Relaxed crystal structures

PuOsSi (Pnma), relaxed in r2SCAN:
{"group": "Pnma", "cell": {"a": 7.291, "b": 4.332, "c": 6.778}, "sites": [["Pu", "4c", 0.0177, 0.25, 0.1698], ["Os", "4c", 0.3584, 0.25, 0.9306], ["Si", "4c", 0.1932, 0.25, 0.6122]]}

SrLa2Fe6Si6 (I4/mmm), relaxed in r2SCAN:
{"group": "I4/mmm", "cell": {"a": 4.116, "c": 30.661}, "sites": [["Sr", "2a", 0, 0, 0], ["La", "4e", 0, 0, 0.3333], ["Fe", "4d", 0, 0.5, 0.25], ["Fe", "8g", 0, 0.5, 0.0856], ["Si", "4e", 0, 0, 0.1246], ["Si", "4e", 0, 0, 0.2106], ["Si", "4e", 0, 0, 0.4521]]}

GdCoSi (Pnma), relaxed in r2SCAN:
{"group": "Pnma", "cell": {"a": 7.06, "b": 4.278, "c": 6.709}, "sites": [["Gd", "4c", -0.0273, 0.25, 0.6827], ["Co", "4c", 0.1468, 0.25, 0.0696], ["Si", "4c", 0.3117, 0.25, 0.3894]]}
